Relaxed structures from a DFT study of the reaction Al* + TiCl4(g) → [1 Ti in Al's place, with 1 Cl adsorbed]* + AlCl3(g) at a top Al atom (originally bonded to 3 O) on bare amorphous Al2O3

They can include metastable forms and reference structures, such as a clean host or a free molecule. Learned potentials proposed many of the starting structures, and made any amorphous part.

A slab (Al36H6O57), relaxed in r2SCAN+rVV10 with the first 52 atoms held:
99
Lattice="10.3634 0 0 -0.0736 10.699 0 0 0 30" pbc="T T F"
H 0.559 4.656 6
H 9.607 0.713 6.199
H 5.632 10.403 6.731
O 0.467 5.129 6.829
O 9.748 10.666 6.761
H 9.216 6.821 7.071
O 5.081 10.394 7.52
H 5.85 3.325 7.611
H 1.074 0.032 7.696
O 8.667 6.339 7.703
O 9.895 2.857 7.856
O 7.309 9.059 7.923
O 7.394 1.112 8.008
O 5.21 2.731 8.013
O 2.407 3.369 8.13
Al 9.449 4.684 8.081
Al 1.776 5.05 8.104
O 2.843 6.349 8.106
Al 8.641 10.293 8.097
O 1.708 0.529 8.281
Al 1.059 2.227 8.485
Al 5.694 1.061 8.626
O 7.882 4.029 8.639
O 9.609 8.793 8.656
Al 8.473 2.212 8.85
Al 5.698 9.097 8.78
Al 8.071 7.672 8.858
O 3.776 9.044 9.201
Al 3.864 3.176 9.336
O 0.419 4.942 9.326
O 9.387 0.712 9.424
Al 3.141 7.388 9.432
O 4.031 1.361 9.509
O 6.329 7.542 9.528
Al 2.936 10.63 9.5
O 5.972 10.427 9.972
Al 6.879 4.149 10.114
O 0.801 2.328 10.245
O 5.134 4.168 10.174
Al 10.305 8.272 10.16
O 1.593 7.613 10.329
O 9.011 7.104 10.36
O 7.605 2.534 10.503
O 2.728 4.054 10.619
Al 0.226 0.58 10.739
O 4.096 6.629 10.674
Al 0.954 4.024 10.781
O 1.936 10.629 10.955
O 7.274 5.504 11.122
Al 5.875 6.843 11.183
O 9.971 9.604 11.252
Al 4.009 4.947 11.604
Al 5.895 10.108 11.679
Al 8.937 6.029 11.775
Al 8.099 1.827 11.995
O 10.137 4.616 11.996
Al 1.843 7.182 12.054
O 6.299 8.391 12.146
O 9.783 1.366 12.178
O 7.265 0.358 12.471
O 0.121 7.357 12.529
O 4.406 10.541 12.547
O 2.456 5.629 12.62
O 5.207 5.95 12.646
O 4.576 3.482 12.701
Al 2.535 10.358 12.695
O 2.561 8.516 12.934
Al 10.093 9.038 12.918
O 2.348 1.488 13.218
O 7.584 2.79 13.414
Al 0.599 1.372 13.526
O 8.529 5.847 13.502
O 0.775 10.313 13.551
Al 3.499 2.629 13.83
Al 6.908 8.333 13.827
O 8.552 9.046 13.788
Al 5.926 3.266 13.851
Al 9.874 4.625 13.882
Al 7.797 10.621 14.138
O 0.004 2.878 14.189
Al 4.855 0.044 14.329
Al 2.384 5.383 14.39
Al 5.117 6.053 14.369
O 5.004 1.807 14.515
O 6.28 9.858 14.588
O 0.696 5.585 14.795
Al 2.703 8.37 14.756
Al 8.735 2.621 14.877
O 2.955 3.866 14.854
O 6.083 4.652 14.922
O 3.523 6.702 14.898
O 6.438 7.08 14.865
O 3.425 9.925 14.947
O 8.696 0.959 15.172
Al 7.713 5.73 15.15
O 8.693 4.234 15.402
O 1.177 8.154 15.521
Al -0.021 6.986 15.594
O 8.763 6.803 16.093

A slab (Al35ClH6O57Ti), relaxed in r2SCAN+rVV10 with the first 52 atoms held:
100
Lattice="10.3634 0 0 -0.0736 10.699 0 0 0 30" pbc="T T F"
H 0.559 4.656 6
H 9.607 0.713 6.199
H 5.632 10.403 6.731
O 0.467 5.129 6.829
O 9.748 10.666 6.761
H 9.216 6.821 7.071
O 5.081 10.394 7.52
H 5.85 3.325 7.611
H 1.074 0.032 7.696
O 8.667 6.339 7.703
O 9.895 2.857 7.856
O 7.309 9.059 7.923
O 7.394 1.112 8.008
O 5.21 2.731 8.013
O 2.407 3.369 8.13
Al 9.449 4.684 8.081
Al 1.776 5.05 8.104
O 2.843 6.349 8.106
Al 8.641 10.293 8.097
O 1.708 0.529 8.281
Al 1.059 2.227 8.485
Al 5.694 1.061 8.626
O 7.882 4.029 8.639
O 9.609 8.793 8.656
Al 8.473 2.212 8.85
Al 5.698 9.097 8.78
Al 8.071 7.672 8.858
O 3.776 9.044 9.201
Al 3.864 3.176 9.336
O 0.419 4.942 9.326
O 9.387 0.712 9.424
Al 3.141 7.388 9.432
O 4.031 1.361 9.509
O 6.329 7.542 9.528
Al 2.936 10.63 9.5
O 5.972 10.427 9.972
Al 6.879 4.149 10.114
O 0.801 2.328 10.245
O 5.134 4.168 10.174
Al 10.305 8.272 10.16
O 1.593 7.613 10.329
O 9.011 7.104 10.36
O 7.605 2.534 10.503
O 2.728 4.054 10.619
Al 0.226 0.58 10.739
O 4.096 6.629 10.674
Al 0.954 4.024 10.781
O 1.936 10.629 10.955
O 7.274 5.504 11.122
Al 5.875 6.843 11.183
O 9.971 9.604 11.252
Al 4.009 4.947 11.604
Al 5.885 10.115 11.68
Al 8.949 6.038 11.773
Al 8.098 1.836 12
O 10.149 4.621 11.997
Al 1.828 7.172 12.05
O 6.286 8.396 12.147
O 9.779 1.368 12.179
O 7.245 0.377 12.476
O 0.105 7.338 12.492
O 2.456 5.626 12.622
O 4.392 10.533 12.551
O 4.58 3.474 12.69
O 5.203 5.954 12.653
Al 2.518 10.357 12.693
O 2.536 8.509 12.939
Al 10.087 9.013 12.93
O 2.335 1.485 13.226
O 7.589 2.806 13.422
Al 0.582 1.368 13.537
O 8.525 5.831 13.491
O 0.765 10.305 13.555
Al 3.502 2.619 13.817
Al 5.924 3.265 13.847
Al 6.904 8.347 13.821
O 8.536 9.06 13.774
Al 9.894 4.653 13.877
Al 7.793 10.634 14.135
O 0.006 2.896 14.184
Al 4.846 0.04 14.333
Al 2.412 5.369 14.386
Al 5.121 6.06 14.375
O 5.005 1.801 14.507
O 6.276 9.864 14.595
Al 2.696 8.369 14.748
O 0.732 5.556 14.825
Al 8.744 2.647 14.882
O 3.002 3.865 14.852
O 6.093 4.656 14.913
O 3.522 6.712 14.9
O 6.457 7.082 14.865
O 3.414 9.92 14.954
Al 7.711 5.721 15.103
O 8.71 0.976 15.155
O 8.712 4.262 15.425
O 1.132 8.148 15.498
O 8.807 6.832 16.048
Ti 0.181 6.788 16.165
Cl 0.987 6.119 18.126

A slab (Al35ClH6O57Ti), relaxed in r2SCAN+rVV10 with the first 52 atoms held:
100
Lattice="10.3634 0 0 -0.0736 10.699 0 0 0 30" pbc="T T F"
H 0.559 4.656 6
H 9.607 0.713 6.199
H 5.632 10.403 6.731
O 0.467 5.129 6.829
O 9.748 10.666 6.761
H 9.216 6.821 7.071
O 5.081 10.394 7.52
H 5.85 3.325 7.611
H 1.074 0.032 7.696
O 8.667 6.339 7.703
O 9.895 2.857 7.856
O 7.309 9.059 7.923
O 7.394 1.112 8.008
O 5.21 2.731 8.013
O 2.407 3.369 8.13
Al 9.449 4.684 8.081
Al 1.776 5.05 8.104
O 2.843 6.349 8.106
Al 8.641 10.293 8.097
O 1.708 0.529 8.281
Al 1.059 2.227 8.485
Al 5.694 1.061 8.626
O 7.882 4.029 8.639
O 9.609 8.793 8.656
Al 8.473 2.212 8.85
Al 5.698 9.097 8.78
Al 8.071 7.672 8.858
O 3.776 9.044 9.201
Al 3.864 3.176 9.336
O 0.419 4.942 9.326
O 9.387 0.712 9.424
Al 3.141 7.388 9.432
O 4.031 1.361 9.509
O 6.329 7.542 9.528
Al 2.936 10.63 9.5
O 5.972 10.427 9.972
Al 6.879 4.149 10.114
O 0.801 2.328 10.245
O 5.134 4.168 10.174
Al 10.305 8.272 10.16
O 1.593 7.613 10.329
O 9.011 7.104 10.36
O 7.605 2.534 10.503
O 2.728 4.054 10.619
Al 0.226 0.58 10.739
O 4.096 6.629 10.674
Al 0.954 4.024 10.781
O 1.936 10.629 10.955
O 7.274 5.504 11.122
Al 5.875 6.843 11.183
O 9.971 9.604 11.252
Al 4.009 4.947 11.604
Al 5.923 10.069 11.684
Al 8.888 6.137 11.822
Al 8.097 1.788 11.969
Al 1.845 7.167 12.046
O 10.103 4.656 12.09
O 6.349 8.371 12.109
O 9.801 1.38 12.191
O 7.266 0.35 12.472
O 0.129 7.336 12.507
O 4.417 10.518 12.511
O 2.444 5.605 12.625
O 4.568 3.49 12.678
O 5.18 5.978 12.673
Al 2.575 10.339 12.688
O 2.575 8.486 12.928
Al 10.115 9.021 12.933
O 2.371 1.485 13.173
O 7.571 2.834 13.312
O 8.13 6.529 13.373
Al 0.648 1.315 13.51
O 0.825 10.28 13.549
Al 7.141 8.121 13.725
Al 3.53 2.595 13.808
Al 5.929 3.287 13.8
O 8.626 9.14 13.831
Al 10.206 4.5 13.897
Al 7.73 10.606 14.177
Al 4.898 0.004 14.292
O 0.078 2.775 14.276
Al 2.508 5.384 14.395
Al 5.165 6.131 14.4
O 5.042 1.791 14.461
O 6.266 9.76 14.527
Al 8.694 2.68 14.739
Al 2.728 8.392 14.736
O 2.983 3.833 14.838
O 0.828 5.571 14.846
O 6.147 4.684 14.865
O 3.548 6.733 14.919
O 3.394 9.972 14.884
O 8.78 4.404 14.99
Al 7.712 5.85 15.01
O 6.405 7.169 15.016
O 8.487 1.075 15.196
O 1.172 8.169 15.513
O 8.869 6.789 16.049
Ti 0.239 6.809 16.182
Cl 1.024 6.115 18.141

A slab (Al35ClH6O57Ti), relaxed in r2SCAN+rVV10 with the first 52 atoms held:
100
Lattice="10.3634 0 0 -0.0736 10.699 0 0 0 30" pbc="T T F"
H 0.559 4.656 6
H 9.607 0.713 6.199
H 5.632 10.403 6.731
O 0.467 5.129 6.829
O 9.748 10.666 6.761
H 9.216 6.821 7.071
O 5.081 10.394 7.52
H 5.85 3.325 7.611
H 1.074 0.032 7.696
O 8.667 6.339 7.703
O 9.895 2.857 7.856
O 7.309 9.059 7.923
O 7.394 1.112 8.008
O 5.21 2.731 8.013
O 2.407 3.369 8.13
Al 9.449 4.684 8.081
Al 1.776 5.05 8.104
O 2.843 6.349 8.106
Al 8.641 10.293 8.097
O 1.708 0.529 8.281
Al 1.059 2.227 8.485
Al 5.694 1.061 8.626
O 7.882 4.029 8.639
O 9.609 8.793 8.656
Al 8.473 2.212 8.85
Al 5.698 9.097 8.78
Al 8.071 7.672 8.858
O 3.776 9.044 9.201
Al 3.864 3.176 9.336
O 0.419 4.942 9.326
O 9.387 0.712 9.424
Al 3.141 7.388 9.432
O 4.031 1.361 9.509
O 6.329 7.542 9.528
Al 2.936 10.63 9.5
O 5.972 10.427 9.972
Al 6.879 4.149 10.114
O 0.801 2.328 10.245
O 5.134 4.168 10.174
Al 10.305 8.272 10.16
O 1.593 7.613 10.329
O 9.011 7.104 10.36
O 7.605 2.534 10.503
O 2.728 4.054 10.619
Al 0.226 0.58 10.739
O 4.096 6.629 10.674
Al 0.954 4.024 10.781
O 1.936 10.629 10.955
O 7.274 5.504 11.122
Al 5.875 6.843 11.183
O 9.971 9.604 11.252
Al 4.009 4.947 11.604
Al 8.883 5.967 11.709
Al 5.912 10.123 11.669
Al 8.071 1.66 11.991
O 10.135 4.673 11.954
Al 1.948 7.276 12.088
O 9.811 1.334 12.179
O 6.32 8.391 12.153
O 7.337 0.18 12.356
O 2.495 5.683 12.62
O 5.229 5.941 12.617
O 4.477 10.597 12.62
O 4.566 3.486 12.718
Al 2.602 10.432 12.687
O 0.273 7.54 12.762
O 2.744 8.587 12.935
Al 10.084 9.22 12.914
O 2.343 1.497 13.282
O 7.565 2.71 13.393
O 8.686 6.001 13.494
Al 0.54 1.329 13.618
O 0.885 10.303 13.571
Al 5.936 3.273 13.846
Al 9.953 4.626 13.83
Al 6.997 8.552 13.785
Al 3.503 2.637 13.881
O 0.08 2.954 14.082
O 8.778 8.924 14.122
Al 5.187 6.156 14.321
Al 5.034 0.09 14.398
Al 2.448 5.417 14.4
O 5.03 1.86 14.578
Al 8.799 2.606 14.727
O 0.743 5.625 14.69
O 6.55 7.174 14.739
O 6.533 10.001 14.75
Al 2.835 8.422 14.76
O 2.983 3.9 14.888
O 6.134 4.726 14.859
O 3.593 6.74 14.895
Ti 10.152 7.252 14.882
O 9.188 0.95 14.954
Al 7.721 5.729 15.071
O 3.673 9.88 15.078
O 8.702 4.23 15.261
O 1.217 8.161 15.429
Al 8.216 10.236 15.362
O 8.888 6.768 15.989
Cl 8.376 9.752 17.381

A slab (Al35ClH6O57Ti), relaxed in r2SCAN+rVV10 with the first 52 atoms held:
100
Lattice="10.3634 0 0 -0.0736 10.699 0 0 0 30" pbc="T T F"
H 0.559 4.656 6
H 9.607 0.713 6.199
H 5.632 10.403 6.731
O 0.467 5.129 6.829
O 9.748 10.666 6.761
H 9.216 6.821 7.071
O 5.081 10.394 7.52
H 5.85 3.325 7.611
H 1.074 0.032 7.696
O 8.667 6.339 7.703
O 9.895 2.857 7.856
O 7.309 9.059 7.923
O 7.394 1.112 8.008
O 5.21 2.731 8.013
O 2.407 3.369 8.13
Al 9.449 4.684 8.081
Al 1.776 5.05 8.104
O 2.843 6.349 8.106
Al 8.641 10.293 8.097
O 1.708 0.529 8.281
Al 1.059 2.227 8.485
Al 5.694 1.061 8.626
O 7.882 4.029 8.639
O 9.609 8.793 8.656
Al 8.473 2.212 8.85
Al 5.698 9.097 8.78
Al 8.071 7.672 8.858
O 3.776 9.044 9.201
Al 3.864 3.176 9.336
O 0.419 4.942 9.326
O 9.387 0.712 9.424
Al 3.141 7.388 9.432
O 4.031 1.361 9.509
O 6.329 7.542 9.528
Al 2.936 10.63 9.5
O 5.972 10.427 9.972
Al 6.879 4.149 10.114
O 0.801 2.328 10.245
O 5.134 4.168 10.174
Al 10.305 8.272 10.16
O 1.593 7.613 10.329
O 9.011 7.104 10.36
O 7.605 2.534 10.503
O 2.728 4.054 10.619
Al 0.226 0.58 10.739
O 4.096 6.629 10.674
Al 0.954 4.024 10.781
O 1.936 10.629 10.955
O 7.274 5.504 11.122
Al 5.875 6.843 11.183
O 9.971 9.604 11.252
Al 4.009 4.947 11.604
Al 8.893 5.983 11.733
Al 5.915 10.12 11.693
Al 8.126 1.815 12.012
O 10.083 4.614 11.974
O 9.818 1.378 12.148
Al 1.944 7.231 12.061
O 6.32 8.39 12.146
O 7.365 0.277 12.449
O 2.464 5.642 12.603
O 5.208 5.965 12.637
O 4.446 10.569 12.592
O 4.582 3.482 12.729
O 0.235 7.441 12.68
Al 2.554 10.423 12.676
O 2.702 8.554 12.908
Al 10.132 9.126 12.88
O 2.283 1.489 13.27
O 7.57 2.695 13.46
O 8.603 6.027 13.508
O 0.876 10.266 13.517
Al 0.459 1.296 13.668
Al 3.454 2.63 13.834
Al 6.899 8.328 13.83
Al 5.917 3.183 13.93
Al 9.855 4.525 13.868
O 8.636 8.923 13.854
Al 7.904 10.604 14.136
O 0.035 2.905 14.245
Al 4.887 0.035 14.4
Al 2.354 5.383 14.384
Al 5.072 6.037 14.359
O 4.92 1.789 14.537
O 6.372 9.881 14.593
O 9.276 0.834 14.708
O 0.654 5.587 14.673
Al 2.731 8.378 14.728
Ti 10.037 7.185 14.834
O 2.975 3.901 14.86
O 6.068 4.656 14.897
O 3.487 6.704 14.893
O 6.406 7.071 14.858
Al 8.733 2.535 15.055
Al 7.635 5.677 15.117
O 3.529 9.848 15.073
O 8.686 4.272 15.268
O 1.086 8.144 15.331
O 8.774 6.828 15.977
Cl 7.294 1.861 16.548

A slab (Al35ClH6O57Ti), relaxed in r2SCAN+rVV10 with the first 52 atoms held:
100
Lattice="10.3634 0 0 -0.0736 10.699 0 0 0 30" pbc="T T F"
H 0.559 4.656 6
H 9.607 0.713 6.199
H 5.632 10.403 6.731
O 0.467 5.129 6.829
O 9.748 10.666 6.761
H 9.216 6.821 7.071
O 5.081 10.394 7.52
H 5.85 3.325 7.611
H 1.074 0.032 7.696
O 8.667 6.339 7.703
O 9.895 2.857 7.856
O 7.309 9.059 7.923
O 7.394 1.112 8.008
O 5.21 2.731 8.013
O 2.407 3.369 8.13
Al 9.449 4.684 8.081
Al 1.776 5.05 8.104
O 2.843 6.349 8.106
Al 8.641 10.293 8.097
O 1.708 0.529 8.281
Al 1.059 2.227 8.485
Al 5.694 1.061 8.626
O 7.882 4.029 8.639
O 9.609 8.793 8.656
Al 8.473 2.212 8.85
Al 5.698 9.097 8.78
Al 8.071 7.672 8.858
O 3.776 9.044 9.201
Al 3.864 3.176 9.336
O 0.419 4.942 9.326
O 9.387 0.712 9.424
Al 3.141 7.388 9.432
O 4.031 1.361 9.509
O 6.329 7.542 9.528
Al 2.936 10.63 9.5
O 5.972 10.427 9.972
Al 6.879 4.149 10.114
O 0.801 2.328 10.245
O 5.134 4.168 10.174
Al 10.305 8.272 10.16
O 1.593 7.613 10.329
O 9.011 7.104 10.36
O 7.605 2.534 10.503
O 2.728 4.054 10.619
Al 0.226 0.58 10.739
O 4.096 6.629 10.674
Al 0.954 4.024 10.781
O 1.936 10.629 10.955
O 7.274 5.504 11.122
Al 5.875 6.843 11.183
O 9.971 9.604 11.252
Al 4.009 4.947 11.604
Al 8.892 5.962 11.743
Al 5.962 10.146 11.694
Al 8.155 1.91 12.027
O 10.043 4.535 11.962
Al 1.883 7.206 12.053
O 9.843 1.388 12.197
O 6.359 8.408 12.15
O 7.321 0.415 12.52
O 2.424 5.63 12.588
O 5.195 5.981 12.646
O 4.459 10.549 12.551
O 4.627 3.504 12.69
O 0.153 7.421 12.667
Al 2.594 10.39 12.676
O 2.625 8.545 12.877
Al 10.111 9.148 12.914
O 2.42 1.5 13.214
O 7.681 3.132 13.153
Al 0.661 1.391 13.545
O 8.558 5.91 13.534
O 0.836 10.338 13.561
Al 3.582 2.648 13.83
Al 6.055 3.271 13.791
Al 9.583 4.272 13.816
Al 6.9 8.339 13.857
O 8.605 9.031 13.873
Al 7.817 10.683 14.206
Al 4.881 0.049 14.344
O 0.117 2.791 14.385
Al 2.282 5.331 14.361
Al 5.054 6.032 14.37
O 5.094 1.809 14.476
O 0.545 5.385 14.589
O 6.309 9.86 14.606
Al 2.704 8.354 14.692
O 3.007 3.889 14.832
Ti 10.031 7.002 14.784
O 6.042 4.642 14.916
O 3.444 6.68 14.869
O 6.407 7.054 14.863
O 3.448 9.893 14.94
O 8.646 1.086 15.178
Al 7.612 5.601 15.168
O 1.064 8.031 15.234
O 8.604 4.112 15.392
Al 9.328 2.556 15.791
O 8.776 6.741 15.967
Cl 10.163 2.382 17.703
